Relaxed structures from a DFT study of interstitial H in Si (Fd-3m)

They can include metastable forms and reference structures, such as a clean host or a free molecule. Learned potentials proposed many of the starting structures, and made any amorphous part.

A periodic cell (HSi216, net moment 1 μB), relaxed in HSE06:
217
Lattice="16.3327 0 0 0 0 16.3327 0 -16.3327 0" pbc="T T T"
Si 11.57 -15.652 0.679
Si 0.685 -15.648 0.685
Si 6.141 -15.647 0.696
Si 3.408 -12.925 0.69
Si 8.852 -12.928 0.682
Si 14.294 -12.928 0.682
Si 0.686 -10.192 0.696
Si 6.127 -10.206 0.682
Si 11.572 -10.207 0.681
Si 3.405 -7.481 0.682
Si 8.848 -7.485 0.68
Si 14.292 -7.486 0.679
Si 0.681 -4.762 0.679
Si 6.125 -4.761 0.681
Si 11.568 -4.765 0.676
Si 3.405 -2.039 0.682
Si 8.847 -2.041 0.679
Si 14.291 -2.042 0.679
Si 4.768 -14.289 2.048
Si 10.21 -14.292 2.041
Si 15.653 -14.29 2.043
Si 2.044 -11.565 2.048
Si 7.487 -11.568 2.043
Si 12.93 -11.57 2.042
Si 4.764 -8.846 2.043
Si 10.208 -8.848 2.041
Si 15.651 -8.843 2.046
Si 2.041 -6.123 2.041
Si 7.485 -6.125 2.041
Si 12.927 -6.127 2.037
Si 4.763 -3.402 2.042
Si 10.206 -3.405 2.037
Si 15.652 -3.404 2.04
Si 2.043 -0.68 2.043
Si 7.49 -0.682 2.046
Si 12.929 -0.681 2.04
Si 3.404 -15.652 3.404
Si 8.843 -15.651 3.398
Si 14.29 -15.653 3.401
Si 0.681 -12.929 3.404
Si 6.127 -12.928 3.407
Si 11.57 -12.93 3.402
Si 3.405 -10.206 3.407
Si 8.848 -10.208 3.403
Si 14.292 -10.21 3.403
Si 0.682 -7.49 3.398
Si 6.125 -7.485 3.403
Si 11.568 -7.487 3.401
Si 3.402 -4.763 3.402
Si 8.846 -4.764 3.401
Si 14.289 -4.768 3.396
Si 0.68 -2.043 3.401
Si 6.123 -2.041 3.403
Si 11.565 -2.044 3.396
Si 15.647 -6.141 4.748
Si 10.192 -0.686 4.748
Si 2.042 -14.291 4.765
Si 7.486 -14.292 4.765
Si 12.927 -14.294 4.762
Si 4.765 -11.568 4.768
Si 10.207 -11.572 4.763
Si 15.652 -11.57 4.765
Si 12.927 -8.852 4.762
Si 2.041 -8.847 4.765
Si 7.485 -8.848 4.764
Si 4.761 -6.125 4.763
Si 10.206 -6.127 4.762
Si 2.039 -3.405 4.762
Si 7.481 -3.405 4.762
Si 12.925 -3.408 4.754
Si 4.762 -0.681 4.765
Si 15.648 -0.685 4.759
Si 0.678 -15.655 6.119
Si 6.123 -15.652 6.126
Si 11.542 -15.655 6.098
Si 3.402 -12.931 6.128
Si 8.847 -12.93 6.126
Si 14.291 -12.933 6.125
Si 0.681 -10.209 6.126
Si 6.125 -10.207 6.127
Si 11.568 -10.212 6.124
Si 3.402 -7.486 6.126
Si 8.846 -7.487 6.124
Si 14.289 -7.492 6.12
Si 0.678 -4.791 6.098
Si 6.12 -4.765 6.124
Si 11.566 -4.766 6.122
Si 3.399 -2.042 6.125
Si 8.841 -2.044 6.12
Si 14.285 -2.048 6.113
Si 15.641 -3.443 7.446
Si 12.89 -0.692 7.446
Si 4.763 -14.291 7.489
Si 10.206 -14.294 7.483
Si 15.656 -14.295 7.484
Si 2.042 -11.569 7.489
Si 7.486 -11.57 7.486
Si 12.931 -11.572 7.487
Si 10.206 -8.852 7.483
Si 4.763 -8.847 7.486
Si 15.652 -8.848 7.485
Si 2.039 -6.127 7.483
Si 7.481 -6.127 7.483
Si 12.925 -6.134 7.481
Si 4.76 -3.402 7.487
Si 10.199 -3.408 7.481
Si 2.038 -0.676 7.484
Si 7.484 -0.681 7.485
Si 8.845 -15.653 8.845
Si 14.225 -15.645 8.78
Si 6.127 -12.928 8.849
Si 11.569 -12.933 8.846
Si 3.405 -10.206 8.849
Si 8.847 -10.21 8.847
Si 14.291 -10.209 8.846
Si 0.68 -7.488 8.845
Si 6.123 -7.486 8.847
Si 11.565 -7.492 8.844
Si 3.399 -4.763 8.846
Si 8.841 -4.768 8.844
Si 14.285 -4.775 8.84
Si 0.687 -2.108 8.78
Si 6.124 -2.042 8.846
Si 11.558 -2.048 8.84
Si 3.405 -15.657 8.851
Si 0.676 -12.928 8.851
Si 15.395 -0.937 9.951
Si 7.488 -14.29 10.208
Si 12.928 -14.295 10.212
Si 2.108 -14.225 10.201
Si 10.209 -11.57 10.208
Si 15.655 -11.563 10.211
Si 4.791 -11.542 10.211
Si 2.043 -8.845 10.208
Si 7.49 -8.843 10.207
Si 12.929 -8.848 10.207
Si 4.762 -6.123 10.208
Si 10.192 -6.141 10.202
Si 15.648 -6.13 10.204
Si 2.038 -3.405 10.212
Si 7.484 -3.404 10.207
Si 12.89 -3.443 10.196
Si 4.769 -0.678 10.211
Si 10.203 -0.685 10.204
H 0 0 10.889
Si 11.563 -15.655 11.566
Si 6.13 -15.648 11.573
Si 3.443 -12.89 11.58
Si 8.848 -12.929 11.57
Si 14.295 -12.928 11.565
Si 0.685 -10.203 11.573
Si 6.141 -10.192 11.574
Si 11.57 -10.209 11.569
Si 3.404 -7.484 11.57
Si 8.843 -7.49 11.57
Si 14.29 -7.488 11.568
Si 0.678 -4.769 11.566
Si 6.123 -4.762 11.569
Si 11.542 -4.791 11.566
Si 14.225 -2.108 11.576
Si 3.405 -2.038 11.565
Si 8.845 -2.043 11.568
Si 0.939 -15.394 11.827
Si 4.775 -14.285 12.936
Si 10.209 -14.291 12.93
Si 2.048 -11.558 12.936
Si 7.492 -11.565 12.932
Si 12.933 -11.569 12.93
Si 4.768 -8.841 12.932
Si 10.21 -8.847 12.93
Si 15.653 -8.845 12.931
Si 2.042 -6.124 12.93
Si 7.486 -6.123 12.93
Si 12.928 -6.127 12.927
Si 4.763 -3.399 12.93
Si 10.206 -3.405 12.927
Si 15.656 -3.405 12.926
Si 7.488 -0.68 12.931
Si 12.928 -0.676 12.926
Si 15.645 -14.225 12.996
Si 2.108 -0.687 12.997
Si 8.848 -15.652 14.292
Si 14.295 -15.657 14.293
Si 3.443 -15.641 14.331
Si 0.692 -12.89 14.331
Si 6.134 -12.925 14.296
Si 11.572 -12.931 14.29
Si 3.408 -10.199 14.296
Si 8.852 -10.206 14.294
Si 14.294 -10.206 14.294
Si 0.681 -7.484 14.292
Si 6.127 -7.481 14.294
Si 11.57 -7.486 14.291
Si 3.402 -4.76 14.29
Si 8.847 -4.763 14.291
Si 14.291 -4.763 14.288
Si 0.676 -2.038 14.293
Si 6.127 -2.039 14.294
Si 11.569 -2.042 14.288
Si 10.207 -6.125 15.649
Si 12.931 -3.402 15.649
Si 2.048 -14.285 15.663
Si 7.492 -14.289 15.656
Si 12.933 -14.291 15.652
Si 4.766 -11.566 15.655
Si 10.213 -11.568 15.653
Si 15.655 -11.542 15.679
Si 2.044 -8.841 15.656
Si 7.487 -8.846 15.653
Si 12.93 -8.847 15.651
Si 4.765 -6.12 15.653
Si 15.652 -6.123 15.651
Si 2.042 -3.399 15.652
Si 7.486 -3.402 15.651
Si 4.791 -0.678 15.679
Si 10.209 -0.681 15.651
Si 15.655 -0.678 15.658

A periodic cell (HSi216, charge -1), relaxed in HSE06:
217
Lattice="16.3327 0 0 0 0 16.3327 0 -16.3327 0" pbc="T T T"
Si 0.685 -15.654 0.682
Si 6.146 -15.686 0.714
Si 11.56 -15.655 0.684
Si 3.407 -12.929 0.678
Si 8.844 -12.939 0.684
Si 14.288 -12.933 0.681
Si 0.68 -10.209 0.681
Si 6.125 -10.208 0.68
Si 11.567 -10.211 0.681
Si 3.397 -7.484 0.683
Si 8.845 -7.482 0.682
Si 14.29 -7.486 0.681
Si 0.682 -4.769 0.683
Si 6.129 -4.769 0.655
Si 11.57 -4.76 0.679
Si 3.397 -2.037 0.655
Si 8.813 -2.02 0.714
Si 14.291 -2.042 0.68
Si 4.771 -14.292 2.031
Si 15.653 -14.292 2.041
Si 2.043 -11.57 2.041
Si 7.485 -11.571 2.042
Si 12.924 -11.575 2.043
Si 15.648 -8.852 2.042
Si 4.764 -8.845 2.039
Si 10.207 -8.846 2.041
Si 7.485 -6.118 2.043
Si 12.929 -6.124 2.041
Si 4.738 -3.429 1.98
Si 10.207 -3.396 2.031
Si 15.654 -3.402 2.039
Si 2.049 -0.682 2.043
Si 12.928 -0.681 2.042
Si 10.192 -14.307 2.053
Si 2.041 -6.125 2.053
Si 7.389 -0.778 2.139
Si 8.813 -15.686 3.381
Si 14.291 -15.652 3.403
Si 3.397 -15.626 3.398
Si 0.675 -12.925 3.404
Si 6.125 -12.934 3.403
Si 11.561 -12.938 3.4
Si 3.404 -10.206 3.402
Si 8.847 -10.208 3.403
Si 14.287 -10.212 3.401
Si 0.676 -7.49 3.398
Si 6.124 -7.485 3.403
Si 11.574 -7.491 3.404
Si 3.415 -4.752 3.397
Si 8.873 -4.769 3.398
Si 14.293 -4.763 3.402
Si 0.681 -2.042 3.403
Si 11.566 -2.041 3.403
Si 5.928 -2.239 3.6
H 4.936 -3.231 4.592
Si 2.032 -14.284 4.764
Si 7.497 -14.292 4.757
Si 12.931 -14.288 4.763
Si 4.765 -11.569 4.763
Si 10.211 -11.568 4.763
Si 15.65 -11.565 4.764
Si 2.043 -8.843 4.763
Si 7.488 -8.845 4.763
Si 12.934 -8.849 4.764
Si 4.771 -6.113 4.757
Si 10.215 -6.134 4.764
Si 15.656 -6.124 4.763
Si 2.053 -3.396 4.757
Si 7.547 -3.429 4.79
Si 12.93 -3.402 4.763
Si 10.207 -0.67 4.757
Si 15.654 -0.678 4.763
Si 4.738 -0.619 4.79
Si 0.682 -15.654 6.13
Si 11.57 -15.65 6.121
Si 6.129 -15.626 6.13
Si 3.403 -12.93 6.125
Si 8.849 -12.929 6.121
Si 14.292 -12.928 6.125
Si 0.683 -10.205 6.123
Si 6.125 -10.206 6.124
Si 11.571 -10.207 6.125
Si 3.411 -7.48 6.116
Si 8.845 -7.484 6.13
Si 14.294 -7.484 6.123
Si 0.686 -4.755 6.116
Si 6.13 -4.752 6.113
Si 11.569 -4.764 6.125
Si 3.415 -2.036 6.113
Si 8.873 -2.037 6.13
Si 14.293 -2.041 6.124
Si 4.764 -14.284 7.496
Si 10.208 -14.291 7.484
Si 15.652 -14.291 7.485
Si 2.042 -11.568 7.486
Si 7.486 -11.57 7.485
Si 12.93 -11.569 7.486
Si 4.765 -8.843 7.485
Si 10.208 -8.847 7.485
Si 15.655 -8.844 7.485
Si 2.048 -6.118 7.479
Si 7.475 -6.125 7.486
Si 12.931 -6.125 7.486
Si 4.771 -3.396 7.475
Si 10.215 -3.403 7.495
Si 15.656 -3.402 7.485
Si 2.041 -0.692 7.486
Si 7.485 -0.682 7.479
Si 12.929 -0.68 7.485
Si 3.397 -15.654 8.845
Si 8.845 -15.654 8.843
Si 14.29 -15.652 8.847
Si 0.681 -12.931 8.847
Si 11.568 -12.931 8.847
Si 3.404 -10.205 8.845
Si 8.847 -10.209 8.847
Si 14.293 -10.207 8.846
Si 0.686 -7.48 8.841
Si 11.569 -7.486 8.847
Si 3.411 -4.755 8.841
Si 8.845 -4.769 8.845
Si 14.294 -4.762 8.845
Si 6.124 -2.042 8.846
Si 6.124 -12.925 8.852
Si 6.13 -7.49 8.851
Si 0.676 -2.037 8.851
Si 11.574 -2.043 8.852
Si 2.043 -14.291 10.208
Si 7.486 -14.292 10.208
Si 12.929 -14.292 10.209
Si 4.763 -11.565 10.21
Si 10.207 -11.571 10.209
Si 15.653 -11.569 10.208
Si 7.485 -8.852 10.213
Si 2.042 -8.844 10.205
Si 12.93 -8.847 10.208
Si 4.765 -6.124 10.204
Si 10.208 -6.124 10.208
Si 15.655 -6.124 10.205
Si 2.043 -3.402 10.204
Si 7.488 -3.402 10.206
Si 12.934 -3.403 10.21
Si 4.764 -0.678 10.206
Si 10.207 -0.68 10.208
Si 15.648 -0.681 10.213
Si 0.68 -15.652 11.57
Si 6.125 -15.652 11.569
Si 11.567 -15.653 11.572
Si 3.403 -12.928 11.568
Si 8.846 -12.933 11.572
Si 14.291 -12.93 11.569
Si 0.681 -10.207 11.568
Si 6.126 -10.212 11.573
Si 11.569 -10.208 11.569
Si 3.404 -7.484 11.567
Si 8.847 -7.486 11.57
Si 14.293 -7.485 11.568
Si 0.683 -4.762 11.567
Si 6.125 -4.763 11.567
Si 11.571 -4.764 11.568
Si 3.404 -2.041 11.567
Si 8.847 -2.042 11.569
Si 14.287 -2.04 11.573
Si 4.764 -14.288 12.929
Si 10.204 -14.295 12.936
Si 15.651 -14.292 12.932
Si 2.041 -11.569 12.93
Si 7.484 -11.575 12.936
Si 12.929 -11.57 12.931
Si 4.763 -8.849 12.926
Si 10.207 -8.848 12.932
Si 15.653 -8.847 12.93
Si 2.042 -6.125 12.929
Si 7.486 -6.124 12.931
Si 12.93 -6.125 12.93
Si 4.765 -3.402 12.93
Si 10.211 -3.402 12.929
Si 15.65 -3.403 12.926
Si 2.043 -0.68 12.931
Si 7.485 -0.681 12.932
Si 12.924 -0.682 12.936
Si 3.407 -15.65 14.29
Si 8.844 -15.655 14.301
Si 14.288 -15.653 14.294
Si 0.68 -12.931 14.292
Si 6.127 -12.938 14.299
Si 11.567 -12.932 14.293
Si 3.403 -10.207 14.289
Si 8.846 -10.211 14.294
Si 14.291 -10.208 14.291
Si 0.681 -7.486 14.292
Si 6.124 -7.491 14.286
Si 11.568 -7.486 14.292
Si 3.403 -4.764 14.291
Si 8.849 -4.76 14.29
Si 14.292 -4.764 14.289
Si 0.675 -2.043 14.286
Si 6.125 -2.041 14.295
Si 11.561 -2.039 14.299
Si 4.764 -11.568 15.649
Si 4.764 -6.134 15.645
Si 2.032 -3.403 15.645
Si 12.931 -3.402 15.649
Si 2.044 -14.291 15.652
Si 7.475 -14.307 15.668
Si 12.924 -14.295 15.656
Si 10.204 -11.575 15.656
Si 15.651 -11.571 15.653
Si 2.043 -8.847 15.652
Si 7.486 -8.846 15.653
Si 12.929 -8.848 15.653
Si 10.208 -6.123 15.652
Si 15.652 -6.124 15.652
Si 7.497 -3.396 15.653
Si 4.771 -0.67 15.654
Si 10.192 -0.692 15.668
Si 15.653 -0.68 15.653

A periodic cell (HSi216, charge +1), relaxed in HSE06:
217
Lattice="16.3327 0 0 0 0 16.3327 0 -16.3327 0" pbc="T T T"
Si 11.568 -15.653 0.681
Si 0.683 -15.65 0.688
Si 6.136 -15.647 0.691
Si 3.41 -12.923 0.69
Si 8.85 -12.928 0.683
Si 14.291 -12.93 0.683
Si 0.686 -10.197 0.691
Si 6.128 -10.205 0.683
Si 11.57 -10.207 0.681
Si 3.405 -7.482 0.683
Si 8.847 -7.486 0.681
Si 14.29 -7.487 0.679
Si 0.68 -4.765 0.681
Si 6.126 -4.763 0.681
Si 11.567 -4.766 0.678
Si 3.403 -2.042 0.683
Si 8.846 -2.042 0.679
Si 14.288 -2.044 0.684
Si 4.768 -14.289 2.047
Si 10.209 -14.29 2.042
Si 15.652 -14.289 2.044
Si 2.044 -11.564 2.047
Si 7.487 -11.568 2.043
Si 12.929 -11.569 2.041
Si 4.765 -8.846 2.043
Si 10.207 -8.847 2.041
Si 15.651 -8.844 2.044
Si 2.042 -6.124 2.042
Si 7.486 -6.126 2.041
Si 12.928 -6.128 2.038
Si 4.764 -3.404 2.041
Si 10.205 -3.405 2.038
Si 15.652 -3.405 2.041
Si 2.044 -0.681 2.044
Si 7.489 -0.682 2.044
Si 12.928 -0.681 2.041
Si 3.405 -15.652 3.402
Si 8.844 -15.651 3.399
Si 14.289 -15.652 3.4
Si 0.681 -12.928 3.402
Si 6.128 -12.928 3.406
Si 11.569 -12.929 3.402
Si 3.405 -10.205 3.406
Si 8.847 -10.207 3.403
Si 14.29 -10.209 3.401
Si 0.682 -7.489 3.399
Si 6.126 -7.486 3.403
Si 11.568 -7.487 3.401
Si 3.404 -4.764 3.402
Si 8.846 -4.765 3.401
Si 14.289 -4.768 3.397
Si 0.681 -2.044 3.4
Si 6.124 -2.042 3.401
Si 11.564 -2.044 3.397
Si 2.044 -14.288 4.759
Si 7.487 -14.29 4.764
Si 12.93 -14.291 4.761
Si 4.766 -11.567 4.765
Si 10.207 -11.57 4.763
Si 15.653 -11.568 4.762
Si 12.928 -8.85 4.761
Si 2.043 -8.846 4.764
Si 7.486 -8.847 4.763
Si 4.763 -6.126 4.763
Si 10.205 -6.128 4.76
Si 15.647 -6.136 4.752
Si 2.042 -3.403 4.761
Si 7.482 -3.405 4.761
Si 12.923 -3.41 4.753
Si 4.765 -0.68 4.762
Si 10.197 -0.686 4.752
Si 15.65 -0.683 4.755
Si 0.68 -15.653 6.111
Si 6.126 -15.653 6.123
Si 11.548 -15.648 6.104
Si 3.403 -12.93 6.123
Si 8.847 -12.929 6.124
Si 14.289 -12.927 6.122
Si 0.68 -10.207 6.123
Si 6.126 -10.207 6.125
Si 11.567 -10.21 6.123
Si 3.404 -7.486 6.124
Si 8.846 -7.487 6.123
Si 14.289 -7.492 6.12
Si 0.685 -4.785 6.103
Si 6.123 -4.765 6.123
Si 11.565 -4.768 6.12
Si 3.406 -2.044 6.122
Si 8.841 -2.044 6.12
Si 14.285 -2.048 6.107
Si 15.635 -3.441 7.447
Si 12.892 -0.698 7.448
Si 4.766 -14.289 7.482
Si 10.205 -14.291 7.485
Si 15.661 -14.29 7.473
Si 2.044 -11.567 7.482
Si 7.486 -11.569 7.484
Si 12.93 -11.568 7.485
Si 10.205 -8.85 7.483
Si 4.764 -8.847 7.484
Si 15.652 -8.847 7.483
Si 2.042 -6.127 7.485
Si 7.482 -6.128 7.483
Si 12.923 -6.135 7.478
Si 4.765 -3.403 7.485
Si 10.198 -3.41 7.478
Si 2.042 -0.672 7.473
Si 7.486 -0.681 7.483
Si 3.415 -15.661 8.846
Si 8.844 -15.652 8.844
Si 14.228 -15.627 8.783
Si 0.672 -12.918 8.846
Si 6.127 -12.93 8.846
Si 11.567 -12.927 8.844
Si 3.403 -10.205 8.846
Si 8.846 -10.209 8.846
Si 14.288 -10.204 8.844
Si 0.681 -7.489 8.844
Si 6.124 -7.487 8.846
Si 11.564 -7.492 8.844
Si 3.406 -4.766 8.844
Si 8.841 -4.768 8.844
Si 14.285 -4.781 8.84
Si 0.706 -2.105 8.783
Si 6.129 -2.044 8.844
Si 11.552 -2.048 8.84
Si 15.418 -0.915 9.973
Si 7.489 -14.289 10.207
Si 12.918 -14.29 10.217
Si 2.105 -14.228 10.182
Si 10.207 -11.568 10.208
Si 15.653 -11.556 10.209
Si 4.785 -11.548 10.204
Si 2.044 -8.844 10.207
Si 7.489 -8.844 10.206
Si 12.928 -8.847 10.207
Si 4.765 -6.126 10.208
Si 10.197 -6.136 10.203
Si 15.649 -6.133 10.205
Si 2.042 -3.415 10.217
Si 7.486 -3.405 10.207
Si 12.892 -3.441 10.19
Si 4.777 -0.679 10.209
Si 10.2 -0.683 10.205
H 0.001 -0.001 10.888
Si 11.556 -15.653 11.567
Si 6.133 -15.649 11.571
Si 3.441 -12.892 11.586
Si 8.847 -12.928 11.569
Si 14.29 -12.918 11.559
Si 0.683 -10.2 11.571
Si 6.136 -10.197 11.573
Si 11.568 -10.207 11.568
Si 3.405 -7.486 11.569
Si 8.844 -7.489 11.57
Si 14.289 -7.489 11.569
Si 0.679 -4.777 11.567
Si 6.126 -4.765 11.568
Si 11.548 -4.785 11.572
Si 14.228 -2.105 11.594
Si 3.415 -2.042 11.559
Si 8.844 -2.044 11.569
Si 0.915 -15.418 11.803
Si 4.781 -14.285 12.936
Si 10.204 -14.288 12.932
Si 2.048 -11.552 12.936
Si 7.492 -11.564 12.932
Si 12.927 -11.567 12.932
Si 4.768 -8.841 12.932
Si 10.209 -8.846 12.93
Si 15.652 -8.844 12.932
Si 2.044 -6.129 12.932
Si 7.487 -6.124 12.93
Si 12.93 -6.127 12.93
Si 4.766 -3.406 12.932
Si 10.205 -3.403 12.93
Si 15.661 -3.415 12.93
Si 7.489 -0.681 12.932
Si 12.918 -0.672 12.93
Si 15.627 -14.228 12.993
Si 2.105 -0.706 12.993
Si 8.847 -15.652 14.293
Si 14.29 -15.661 14.303
Si 3.441 -15.635 14.329
Si 0.698 -12.892 14.329
Si 6.135 -12.923 14.298
Si 11.568 -12.93 14.291
Si 3.41 -10.198 14.298
Si 8.85 -10.205 14.293
Si 14.291 -10.205 14.291
Si 0.681 -7.486 14.293
Si 6.128 -7.482 14.293
Si 11.569 -7.486 14.292
Si 3.403 -4.765 14.291
Si 8.847 -4.764 14.292
Si 14.289 -4.766 14.294
Si 0.672 -2.042 14.303
Si 6.127 -2.042 14.291
Si 11.567 -2.044 14.294
Si 2.048 -14.285 15.669
Si 7.492 -14.289 15.656
Si 12.927 -14.289 15.654
Si 4.768 -11.565 15.656
Si 10.21 -11.567 15.653
Si 15.648 -11.548 15.673
Si 2.044 -8.841 15.656
Si 7.487 -8.846 15.653
Si 12.929 -8.847 15.652
Si 4.766 -6.123 15.653
Si 10.207 -6.126 15.651
Si 15.653 -6.126 15.653
Si 2.044 -3.406 15.654
Si 7.486 -3.404 15.652
Si 12.93 -3.403 15.653
Si 4.785 -0.684 15.673
Si 10.207 -0.68 15.653
Si 15.653 -0.679 15.665

A periodic cell (HSi216, charge -1), relaxed in HSE06:
217
Lattice="16.3327 0 0 0 0 16.3327 0 -16.3327 0" pbc="T T T"
Si 11.572 -15.652 0.678
Si 0.686 -15.647 0.685
Si 6.142 -15.647 0.697
Si 3.405 -12.928 0.688
Si 8.851 -12.928 0.681
Si 14.295 -12.927 0.682
Si 0.686 -10.191 0.697
Si 6.126 -10.207 0.681
Si 11.573 -10.207 0.681
Si 3.405 -7.482 0.681
Si 8.848 -7.485 0.68
Si 14.292 -7.485 0.678
Si 0.681 -4.761 0.678
Si 6.126 -4.76 0.681
Si 11.569 -4.764 0.675
Si 3.406 -2.038 0.682
Si 8.847 -2.041 0.678
Si 14.292 -2.041 0.677
Si 4.767 -14.289 2.047
Si 10.21 -14.292 2.041
Si 15.653 -14.29 2.043
Si 2.044 -11.566 2.047
Si 7.487 -11.569 2.042
Si 12.932 -11.571 2.042
Si 4.764 -8.846 2.042
Si 10.208 -8.848 2.04
Si 15.652 -8.843 2.046
Si 2.041 -6.123 2.041
Si 7.485 -6.125 2.04
Si 12.929 -6.126 2.037
Si 4.762 -3.401 2.042
Si 10.207 -3.404 2.037
Si 15.652 -3.402 2.04
Si 2.043 -0.679 2.043
Si 7.49 -0.681 2.046
Si 12.931 -0.681 2.04
Si 3.402 -15.651 3.403
Si 8.843 -15.652 3.398
Si 14.29 -15.653 3.4
Si 0.681 -12.931 3.403
Si 6.126 -12.928 3.407
Si 11.571 -12.931 3.402
Si 3.405 -10.207 3.407
Si 8.848 -10.208 3.403
Si 14.292 -10.21 3.403
Si 0.681 -7.49 3.398
Si 6.125 -7.485 3.403
Si 11.569 -7.487 3.401
Si 3.402 -4.762 3.402
Si 8.846 -4.764 3.401
Si 14.289 -4.767 3.396
Si 0.68 -2.043 3.4
Si 6.123 -2.041 3.403
Si 11.566 -2.044 3.396
Si 15.647 -6.141 4.747
Si 10.191 -0.686 4.747
Si 2.041 -14.292 4.766
Si 7.485 -14.292 4.765
Si 12.927 -14.295 4.761
Si 4.764 -11.569 4.769
Si 10.207 -11.573 4.763
Si 15.652 -11.572 4.765
Si 12.929 -8.852 4.762
Si 2.041 -8.848 4.765
Si 7.485 -8.848 4.763
Si 4.76 -6.126 4.763
Si 10.207 -6.126 4.762
Si 2.038 -3.406 4.761
Si 7.481 -3.404 4.762
Si 12.928 -3.405 4.755
Si 4.761 -0.681 4.765
Si 15.647 -0.686 4.758
Si 0.677 -15.656 6.123
Si 6.123 -15.652 6.127
Si 11.543 -15.658 6.099
Si 3.401 -12.932 6.13
Si 8.846 -12.931 6.126
Si 14.291 -12.936 6.125
Si 0.681 -10.21 6.127
Si 6.126 -10.207 6.128
Si 11.569 -10.214 6.124
Si 3.402 -7.487 6.126
Si 8.846 -7.487 6.124
Si 14.289 -7.492 6.121
Si 0.675 -4.789 6.099
Si 6.119 -4.764 6.124
Si 11.568 -4.765 6.123
Si 3.397 -2.042 6.125
Si 8.841 -2.044 6.121
Si 14.285 -2.048 6.116
Si 4.763 -14.29 7.491
Si 10.206 -14.295 7.483
Si 15.656 -14.294 7.486
Si 2.043 -11.57 7.491
Si 7.486 -11.571 7.487
Si 12.932 -11.575 7.487
Si 10.207 -8.852 7.484
Si 4.762 -8.847 7.487
Si 15.652 -8.848 7.486
Si 2.038 -6.127 7.483
Si 7.481 -6.126 7.484
Si 12.928 -6.134 7.483
Si 4.758 -3.401 7.487
Si 10.199 -3.405 7.483
Si 15.642 -3.438 7.451
Si 2.039 -0.677 7.486
Si 7.485 -0.681 7.486
Si 12.895 -0.691 7.45
Si 3.402 -15.655 8.849
Si 8.845 -15.653 8.845
Si 14.226 -15.648 8.781
Si 0.677 -12.931 8.849
Si 6.127 -12.927 8.85
Si 11.57 -12.936 8.846
Si 3.406 -10.206 8.85
Si 8.847 -10.21 8.847
Si 14.292 -10.211 8.847
Si 0.68 -7.488 8.845
Si 6.123 -7.486 8.847
Si 11.566 -7.492 8.844
Si 3.397 -4.763 8.846
Si 8.841 -4.767 8.844
Si 14.285 -4.772 8.841
Si 0.686 -2.107 8.781
Si 6.122 -2.041 8.847
Si 11.561 -2.048 8.841
Si 15.39 -0.943 9.945
Si 7.488 -14.29 10.209
Si 12.931 -14.295 10.211
Si 2.107 -14.226 10.202
Si 10.21 -11.572 10.207
Si 15.656 -11.568 10.211
Si 4.79 -11.543 10.213
Si 2.043 -8.845 10.209
Si 7.49 -8.843 10.208
Si 12.931 -8.848 10.207
Si 4.761 -6.123 10.207
Si 10.192 -6.141 10.202
Si 15.647 -6.13 10.203
Si 2.039 -3.402 10.211
Si 7.485 -3.402 10.207
Si 12.895 -3.438 10.197
Si 4.765 -0.677 10.211
Si 10.203 -0.686 10.203
H 0.001 0.001 10.889
Si 11.567 -15.656 11.565
Si 6.13 -15.647 11.574
Si 3.437 -12.896 11.579
Si 8.848 -12.931 11.569
Si 14.294 -12.931 11.565
Si 0.686 -10.203 11.574
Si 6.142 -10.191 11.574
Si 11.572 -10.21 11.569
Si 3.402 -7.485 11.569
Si 8.843 -7.49 11.569
Si 14.29 -7.488 11.568
Si 0.677 -4.766 11.565
Si 6.123 -4.761 11.569
Si 11.544 -4.789 11.563
Si 14.226 -2.107 11.573
Si 3.402 -2.039 11.565
Si 8.845 -2.043 11.568
Si 0.947 -15.386 11.835
Si 4.771 -14.286 12.935
Si 10.211 -14.292 12.929
Si 2.047 -11.562 12.935
Si 7.492 -11.566 12.932
Si 12.936 -11.57 12.93
Si 4.767 -8.841 12.932
Si 10.21 -8.848 12.929
Si 15.653 -8.845 12.931
Si 2.041 -6.122 12.929
Si 7.485 -6.123 12.929
Si 12.927 -6.127 12.926
Si 4.763 -3.397 12.93
Si 10.206 -3.406 12.926
Si 15.656 -3.402 12.926
Si 7.488 -0.679 12.931
Si 12.931 -0.677 12.926
Si 15.647 -14.226 12.995
Si 2.107 -0.686 12.995
Si 8.848 -15.652 14.29
Si 14.294 -15.655 14.29
Si 3.437 -15.642 14.325
Si 0.691 -12.896 14.325
Si 6.133 -12.928 14.293
Si 11.575 -12.932 14.289
Si 3.405 -10.2 14.293
Si 8.851 -10.207 14.292
Si 14.295 -10.206 14.294
Si 0.681 -7.485 14.29
Si 6.126 -7.482 14.292
Si 11.571 -7.487 14.289
Si 3.401 -4.758 14.289
Si 8.846 -4.762 14.289
Si 14.291 -4.763 14.285
Si 0.677 -2.039 14.29
Si 6.127 -2.038 14.294
Si 11.57 -2.042 14.285
Si 10.207 -6.126 15.648
Si 15.652 -6.123 15.649
Si 12.932 -3.401 15.646
Si 10.21 -0.681 15.649
Si 2.047 -14.286 15.659
Si 7.492 -14.289 15.655
Si 12.936 -14.29 15.651
Si 4.765 -11.568 15.653
Si 10.213 -11.569 15.652
Si 15.658 -11.543 15.678
Si 2.044 -8.841 15.655
Si 7.487 -8.846 15.652
Si 12.932 -8.846 15.65
Si 4.764 -6.119 15.652
Si 2.042 -3.397 15.651
Si 7.486 -3.401 15.65
Si 4.79 -0.675 15.678
Si 15.656 -0.677 15.653
